Relaxed structures from a DFT study of Mo on Ti's site at the stacking fault on (001) in TiSi2 (Fddd)

They can include metastable forms and reference structures, such as a clean host or a free molecule. Learned potentials proposed many of the starting structures, and made any amorphous part.

A guest at one site (MoSi72Ti35), relaxed in r2SCAN:
108
Lattice="7.1151 4.1322 0 -7.1573 4.1322 0 -1.1788 -2.0661 25.6527" pbc="T T T"
Si 1.16 0.674 1.021
Ti -1.198 2.067 1.025
Ti 3.559 2.067 1.024
Si -3.56 3.457 1.022
Si 1.198 3.457 1.022
Si 5.956 3.457 1.022
Si -1.24 4.806 1.022
Si 3.517 4.806 1.021
Ti 1.159 6.199 1.024
Si 0.018 1.39 3.156
Si -2.417 2.739 3.156
Si 2.34 2.739 3.155
Ti -4.78 4.13 3.153
Ti -0.023 4.129 3.153
Ti 4.735 4.13 3.152
Si -2.382 5.522 3.156
Si 2.375 5.522 3.156
Si -0.059 6.871 3.156
Ti 0.001 -0.001 5.288
Si -2.36 1.386 5.285
Si 2.398 1.387 5.286
Si -4.797 2.739 5.285
Si -0.04 2.739 5.286
Si 4.717 2.739 5.285
Ti -2.398 4.132 5.287
Ti 2.359 4.131 5.287
Si -0.002 5.519 5.284
Si -1.231 0.673 7.422
Ti -3.581 2.06 7.405
Ti 1.177 2.061 7.407
Si -5.926 3.454 7.421
Si -1.167 3.456 7.422
Si 3.59 3.452 7.422
Si -3.632 4.802 7.422
Si 1.128 4.804 7.42
Ti -1.221 6.196 7.404
Si 1.156 0.683 9.561
Ti -1.19 2.066 9.575
Ti 3.555 2.062 9.577
Si -3.541 3.435 9.557
Si 1.206 3.44 9.56
Si 5.965 3.438 9.56
Si -1.255 4.821 9.557
Si 3.513 4.818 9.561
Ti 1.162 6.196 9.569
Si 0.02 1.3 11.721
Si -2.41 2.784 11.705
Si 2.341 2.828 11.72
Ti -4.773 4.116 11.687
Ti -0.023 4.14 11.686
Ti 4.739 4.127 11.692
Si 2.371 5.446 11.708
Si -2.386 5.476 11.708
Si -0.051 6.946 11.706
Si -1.221 0.738 13.862
Ti -3.588 2.072 13.884
Mo 1.176 2.072 13.887
Si -5.947 3.426 13.865
Si -1.192 3.407 13.853
Si 3.573 3.4 13.864
Si 1.142 4.844 13.862
Si -3.613 4.863 13.851
Ti -1.216 6.203 13.883
Ti -0.013 -0.004 15.998
Si -2.342 1.393 16.013
Si 2.433 1.383 16
Si 4.694 2.748 16.013
Si -4.811 2.764 16.013
Si -0.082 2.757 16.001
Ti -2.405 4.134 15.988
Ti 2.362 4.141 15.998
Si 0.006 5.509 16.012
Si 0.033 1.39 18.146
Si -2.436 2.746 18.145
Si 2.324 2.748 18.147
Si -2.364 5.524 18.145
Ti -2.378 0.004 18.163
Si -4.725 1.4 18.153
Si -7.191 2.739 18.152
Ti -4.782 4.138 18.161
Ti -0.015 4.134 18.161
Si -1.161 -0.672 20.282
Si -3.597 0.679 20.282
Si 1.159 0.677 20.284
Ti -5.959 2.067 20.281
Ti -1.201 2.066 20.275
Ti 3.556 2.067 20.276
Si -3.561 3.46 20.28
Si 1.198 3.461 20.285
Si -1.239 4.81 20.28
Si -1.217 0.677 22.41
Ti -3.577 2.069 22.413
Ti 1.181 2.069 22.415
Si -5.94 3.459 22.411
Si -1.182 3.458 22.41
Si 3.575 3.458 22.41
Si -3.618 4.809 22.41
Si 1.14 4.808 22.411
Ti -1.22 6.2 22.412
Ti -0.001 0 24.541
Si -2.36 1.392 24.544
Si 2.398 1.392 24.544
Si -4.797 2.741 24.544
Si -0.041 2.741 24.544
Si 4.718 2.742 24.544
Ti -2.401 4.131 24.542
Ti 2.356 4.131 24.541
Si -0.003 5.525 24.544

A guest at one site (MoSi72Ti35), relaxed in r2SCAN:
108
Lattice="7.1151 4.1322 0 -7.1573 4.1322 0 -1.1788 -2.0661 25.6527" pbc="T T T"
Si 1.161 0.674 1.02
Ti -1.198 2.067 1.023
Ti 3.559 2.067 1.023
Si -3.559 3.457 1.021
Si 1.198 3.457 1.02
Si 5.955 3.457 1.02
Si -1.24 4.807 1.02
Si 3.518 4.807 1.02
Ti 1.159 6.199 1.024
Si 0.017 1.39 3.155
Si -2.418 2.739 3.155
Si 2.34 2.739 3.155
Ti -4.78 4.13 3.151
Ti -0.023 4.13 3.15
Ti 4.735 4.13 3.152
Si -2.383 5.522 3.155
Si 2.375 5.522 3.155
Si -0.059 6.872 3.155
Ti 0.001 0 5.286
Si -2.36 1.387 5.285
Si 2.398 1.387 5.283
Si -4.798 2.74 5.284
Si -0.041 2.74 5.283
Si 4.717 2.739 5.284
Ti -2.399 4.131 5.287
Ti 2.358 4.131 5.286
Si -0.003 5.519 5.284
Si -1.232 0.672 7.422
Ti -3.581 2.062 7.404
Ti 1.177 2.063 7.402
Si -5.927 3.456 7.421
Si -1.169 3.455 7.422
Si 3.589 3.456 7.42
Si -3.631 4.802 7.42
Si 1.126 4.803 7.421
Ti -1.223 6.194 7.403
Si 1.151 0.687 9.558
Ti -1.196 2.063 9.576
Ti 3.56 2.064 9.569
Si -3.552 3.437 9.561
Si 1.207 3.435 9.558
Si 5.967 3.437 9.558
Si -1.246 4.821 9.559
Si 3.513 4.819 9.562
Ti 1.159 6.198 9.574
Si 0.023 1.328 11.713
Si -2.419 2.801 11.711
Si 2.346 2.803 11.703
Ti -4.782 4.132 11.69
Ti -0.02 4.129 11.686
Ti 4.743 4.126 11.691
Si -2.385 5.459 11.705
Si 2.379 5.461 11.713
Si -0.062 6.934 11.71
Si -1.225 0.762 13.87
Ti -3.58 2.071 13.894
Ti 1.18 2.082 13.886
Si -5.935 3.375 13.872
Si -1.193 3.382 13.856
Si 3.575 3.395 13.858
Si -3.622 4.873 13.856
Si 1.147 4.887 13.854
Ti -1.226 6.192 13.886
Mo -0.004 0.001 16.003
Si -2.358 1.38 16.016
Si 2.384 1.369 16.007
Si -4.803 2.759 16.017
Si -0.057 2.764 16.006
Si 4.725 2.77 16.009
Ti -2.407 4.137 16.001
Ti 2.357 4.129 16.002
Si 0.009 5.508 16.005
Si 0.055 1.415 18.136
Si -7.212 2.721 18.136
Ti -2.387 0 18.165
Si -4.736 1.394 18.151
Si -2.421 2.744 18.152
Si 2.319 2.736 18.154
Ti -4.766 4.14 18.165
Ti -0.019 4.136 18.157
Si -2.361 5.534 18.154
Si -1.162 -0.666 20.282
Si -3.602 0.68 20.289
Si 1.163 0.672 20.282
Ti -5.958 2.071 20.277
Ti -1.201 2.061 20.277
Ti 3.556 2.067 20.282
Si -3.554 3.457 20.289
Si 1.2 3.464 20.281
Si -1.24 4.806 20.281
Si -1.218 0.677 22.413
Ti -3.576 2.069 22.418
Ti 1.182 2.067 22.41
Si -5.937 3.458 22.413
Si -1.18 3.458 22.408
Si 3.577 3.458 22.411
Si -3.618 4.808 22.411
Si 1.14 4.81 22.408
Ti -1.219 6.201 22.411
Ti -0.001 -0.001 24.543
Si -2.359 1.391 24.545
Si 2.397 1.392 24.544
Si -4.798 2.742 24.544
Si -0.038 2.741 24.543
Si 4.719 2.741 24.543
Ti -2.4 4.131 24.539
Ti 2.357 4.133 24.54
Si -0.003 5.525 24.544

A guest at one site (MoSi72Ti35), relaxed in r2SCAN:
108
Lattice="7.1151 4.1322 0 -7.1573 4.1322 0 -1.1788 -2.0661 25.6527" pbc="T T T"
Si 1.161 0.676 1.02
Ti -1.199 2.067 1.022
Ti 3.559 2.066 1.025
Si -3.56 3.457 1.021
Si 1.198 3.455 1.02
Si 5.955 3.455 1.02
Si -1.239 4.807 1.02
Si 3.518 4.805 1.021
Ti 1.16 6.198 1.022
Ti -4.78 4.13 3.15
Ti 4.734 4.129 3.15
Si 0.016 1.389 3.154
Si -2.418 2.738 3.155
Si 2.34 2.739 3.154
Ti -0.023 4.129 3.151
Si -2.383 5.521 3.154
Si 2.374 5.523 3.154
Si -0.058 6.871 3.154
Ti 0 -0.002 5.286
Si -2.361 1.386 5.282
Si 2.397 1.386 5.283
Si -4.797 2.739 5.282
Si -0.041 2.739 5.283
Si 4.716 2.739 5.281
Ti -2.399 4.131 5.284
Ti 2.358 4.131 5.284
Si -0.003 5.518 5.282
Si -1.232 0.67 7.42
Ti -3.581 2.062 7.403
Ti 1.177 2.061 7.402
Si -5.926 3.455 7.419
Si -1.169 3.455 7.419
Si 3.588 3.456 7.418
Si -3.632 4.802 7.418
Si 1.127 4.802 7.419
Ti -1.223 6.194 7.401
Si 1.154 0.687 9.559
Ti -1.197 2.064 9.567
Ti 3.56 2.064 9.569
Si -3.55 3.437 9.558
Si 1.208 3.435 9.557
Si 5.966 3.436 9.558
Si -1.248 4.819 9.558
Si 3.512 4.819 9.559
Ti 1.162 6.195 9.569
Si 0.019 1.327 11.709
Si -2.414 2.801 11.707
Si 2.34 2.799 11.71
Ti -4.777 4.128 11.688
Ti -0.018 4.131 11.684
Ti 4.738 4.125 11.686
Si -2.381 5.462 11.709
Si 2.379 5.462 11.712
Si -0.057 6.932 11.707
Si -1.221 0.747 13.855
Ti -3.579 2.078 13.888
Ti 1.175 2.065 13.889
Si -5.949 3.399 13.863
Si -1.182 3.391 13.856
Si 3.567 3.4 13.863
Si -3.613 4.871 13.86
Si 1.143 4.871 13.86
Ti -1.223 6.204 13.882
Ti -0.014 0 16
Si -2.362 1.377 16.007
Si 2.431 1.395 16.017
Si -4.836 2.746 16.018
Si -0.043 2.766 16.008
Si 4.694 2.752 16.005
Ti -2.393 4.138 15.999
Ti 2.353 4.135 16.012
Si 0.017 5.522 16.004
Si 0.029 1.401 18.139
Si -2.429 2.739 18.139
Si -2.385 5.517 18.15
Ti -2.376 0.002 18.166
Si -4.725 1.395 18.157
Si 2.326 2.744 18.156
Si -7.172 2.754 18.15
Mo -4.777 4.137 18.171
Ti -0.019 4.141 18.166
Si -1.149 -0.668 20.292
Si -3.594 0.685 20.288
Si 1.124 0.67 20.276
Ti -5.965 2.061 20.284
Ti -1.202 2.067 20.27
Ti 3.563 2.073 20.284
Si -3.524 3.468 20.277
Si 1.195 3.454 20.288
Si -1.25 4.807 20.291
Si -1.224 0.678 22.41
Ti -3.581 2.07 22.415
Ti 1.186 2.067 22.415
Si -5.934 3.454 22.412
Si -1.174 3.457 22.41
Si 3.579 3.464 22.421
Si -3.622 4.814 22.412
Si 1.138 4.804 22.42
Ti -1.219 6.201 22.418
Ti 0 -0.002 24.537
Si -2.362 1.392 24.544
Si 2.397 1.393 24.548
Si -4.797 2.739 24.548
Si -0.037 2.741 24.543
Si 4.719 2.741 24.546
Ti -2.401 4.132 24.538
Ti 2.356 4.131 24.546
Si -0.002 5.526 24.546

A guest at one site (MoSi72Ti35), relaxed in r2SCAN:
108
Lattice="7.1151 4.1322 0 -7.1573 4.1322 0 -1.1788 -2.0661 25.6527" pbc="T T T"
Si 1.159 0.671 1.028
Ti -1.198 2.067 1.025
Ti 3.555 2.068 1.022
Si -3.557 3.461 1.029
Si 1.203 3.451 1.02
Si 5.962 3.454 1.019
Si -1.246 4.809 1.019
Si 3.514 4.813 1.021
Ti 1.164 6.197 1.022
Ti -0.022 4.128 3.145
Ti 4.734 4.13 3.146
Si 0.017 1.391 3.154
Si -2.416 2.738 3.155
Si 2.341 2.736 3.156
Ti -4.781 4.129 3.153
Si -2.385 5.521 3.152
Si 2.373 5.523 3.157
Si -0.058 6.87 3.152
Ti 0.001 -0.002 5.283
Si -2.36 1.385 5.281
Si 2.397 1.386 5.282
Si -4.798 2.738 5.281
Si -0.041 2.74 5.28
Si 4.717 2.74 5.28
Ti -2.4 4.131 5.283
Ti 2.359 4.13 5.286
Si -0.003 5.516 5.28
Si -1.23 0.67 7.418
Ti -3.581 2.06 7.4
Ti 1.177 2.061 7.4
Si -5.927 3.455 7.418
Si -1.17 3.454 7.418
Si 3.589 3.454 7.417
Si -3.631 4.801 7.418
Si 1.126 4.802 7.417
Ti -1.223 6.193 7.401
Si 1.153 0.687 9.557
Ti -1.197 2.063 9.568
Ti 3.56 2.063 9.567
Si -3.549 3.435 9.556
Si 1.208 3.434 9.556
Si 5.965 3.435 9.556
Si -1.247 4.818 9.557
Si 3.51 4.818 9.557
Ti 1.161 6.195 9.567
Si 0.018 1.328 11.709
Si -2.414 2.801 11.708
Si 2.343 2.799 11.707
Ti -4.777 4.128 11.685
Ti -0.019 4.128 11.684
Ti 4.738 4.127 11.684
Si -2.382 5.459 11.71
Si 2.375 5.461 11.711
Si -0.056 6.93 11.708
Si -1.216 0.738 13.859
Ti -3.581 2.071 13.887
Ti 1.176 2.071 13.883
Si -5.945 3.399 13.863
Si -1.185 3.398 13.861
Si 3.569 3.399 13.862
Si -3.62 4.87 13.859
Si 1.14 4.87 13.86
Ti -1.223 6.202 13.886
Ti -0.003 0.004 16.005
Si -2.352 1.379 16.012
Si 2.405 1.377 16.008
Si -4.809 2.765 16.014
Si -0.052 2.765 16.009
Si 4.706 2.765 16.012
Ti -2.404 4.135 15.997
Ti 2.354 4.135 16.005
Si 0.004 5.51 16.013
Si -2.435 2.744 18.142
Si 2.328 2.736 18.15
Si -2.363 5.528 18.142
Ti -2.377 0.005 18.166
Si -4.726 1.404 18.152
Si 0.029 1.404 18.15
Si -7.189 2.736 18.152
Ti -4.776 4.143 18.17
Ti -0.02 4.133 18.17
Si -1.148 -0.666 20.279
Si -3.608 0.674 20.279
Si 1.134 0.656 20.294
Ti -5.959 2.068 20.296
Ti -1.21 2.064 20.281
Ti 3.565 2.072 20.281
Si -3.566 3.458 20.281
Si 1.224 3.484 20.294
Si -1.233 4.815 20.281
Si -1.203 0.684 22.413
Ti -3.574 2.068 22.417
Mo 1.182 2.07 22.418
Si -5.932 3.458 22.423
Si -1.18 3.466 22.404
Si 3.564 3.453 22.413
Si -3.617 4.803 22.404
Si 1.135 4.811 22.423
Ti -1.219 6.204 22.417
Ti -0.009 -0.007 24.544
Si 2.431 1.402 24.538
Si -0.073 2.732 24.538
Ti -2.401 4.131 24.531
Ti 2.364 4.137 24.544
Si -2.35 1.397 24.553
Si -4.793 2.746 24.55
Si 4.708 2.736 24.552
Si -0.005 5.52 24.551

A guest at one site (MoSi72Ti35), relaxed in r2SCAN:
108
Lattice="7.1151 4.1322 0 -7.1573 4.1322 0 -1.1788 -2.0661 25.6527" pbc="T T T"
Si 1.135 0.65 1.013
Ti -1.207 2.062 1.026
Ti 3.568 2.07 1.026
Si -3.565 3.455 1.025
Si 1.223 3.481 1.013
Si 5.965 3.463 1.028
Si -1.233 4.808 1.026
Si 3.508 4.8 1.028
Ti 1.16 6.199 1.012
Ti -4.779 4.133 3.147
Ti -0.024 4.125 3.148
Si 0.014 1.396 3.154
Si -2.422 2.739 3.162
Si 2.344 2.732 3.154
Ti 4.735 4.129 3.151
Si -2.379 5.521 3.161
Si 2.376 5.528 3.152
Si -0.06 6.865 3.152
Ti 0.001 -0.001 5.28
Si -2.359 1.385 5.282
Si 2.4 1.384 5.283
Si -4.797 2.741 5.279
Si -0.042 2.741 5.283
Si 4.716 2.74 5.281
Ti -2.398 4.131 5.287
Ti 2.359 4.129 5.279
Si -0.002 5.516 5.279
Si -1.23 0.67 7.417
Ti -3.58 2.062 7.399
Ti 1.178 2.061 7.401
Si -5.926 3.455 7.417
Si -1.167 3.455 7.418
Si 3.588 3.456 7.417
Si -3.632 4.802 7.418
Si 1.128 4.801 7.416
Ti -1.222 6.193 7.398
Si 1.154 0.687 9.557
Ti -1.197 2.063 9.567
Ti 3.561 2.064 9.567
Si -3.549 3.435 9.556
Si 1.208 3.435 9.555
Si 5.966 3.434 9.556
Si -1.248 4.82 9.556
Si 3.511 4.82 9.556
Ti 1.161 6.195 9.568
Si 0.018 1.329 11.709
Si -2.414 2.8 11.707
Si 2.343 2.799 11.708
Ti -4.776 4.128 11.684
Ti -0.02 4.128 11.682
Ti 4.738 4.128 11.684
Si -2.382 5.46 11.71
Si 2.376 5.461 11.71
Si -0.056 6.932 11.707
Si -1.219 0.738 13.859
Ti -3.581 2.071 13.885
Ti 1.177 2.07 13.886
Si -5.943 3.399 13.862
Si -1.187 3.399 13.86
Si 3.57 3.398 13.862
Si -3.617 4.87 13.859
Si 1.14 4.87 13.858
Ti -1.223 6.204 13.885
Ti -0.004 0.003 15.999
Si -2.353 1.378 16.013
Si 2.405 1.377 16.013
Si -4.808 2.765 16.014
Si -0.051 2.763 16.012
Si 4.707 2.765 16.013
Ti -2.402 4.135 16.002
Ti 2.353 4.136 16.002
Si 0.004 5.512 16.011
Si 0.032 1.399 18.147
Si -7.189 2.742 18.147
Si 2.326 2.741 18.15
Si -2.369 5.529 18.15
Ti -2.377 0.005 18.173
Si -4.728 1.397 18.152
Si -2.43 2.743 18.152
Ti -4.779 4.138 18.173
Ti -0.02 4.137 18.165
Si -1.157 -0.68 20.286
Si -3.605 0.683 20.289
Si 1.156 0.687 20.287
Ti -5.963 2.069 20.285
Ti -1.197 2.067 20.286
Ti 3.556 2.067 20.282
Si -3.552 3.457 20.289
Si 1.201 3.463 20.279
Si -1.243 4.808 20.279
Si -1.251 0.667 22.422
Ti -3.576 2.069 22.43
Ti 1.189 2.075 22.416
Si -5.905 3.469 22.422
Si -1.187 3.455 22.409
Si 3.586 3.465 22.407
Si -3.628 4.803 22.407
Si 1.145 4.813 22.408
Ti -1.227 6.195 22.416
Mo -0.001 -0.001 24.543
Si 2.385 1.384 24.546
Si -0.045 2.745 24.537
Si 4.73 2.749 24.546
Ti -2.403 4.134 24.542
Ti 2.357 4.128 24.543
Si 0.003 5.521 24.537
Si -2.36 1.397 24.556
Si -4.798 2.735 24.555
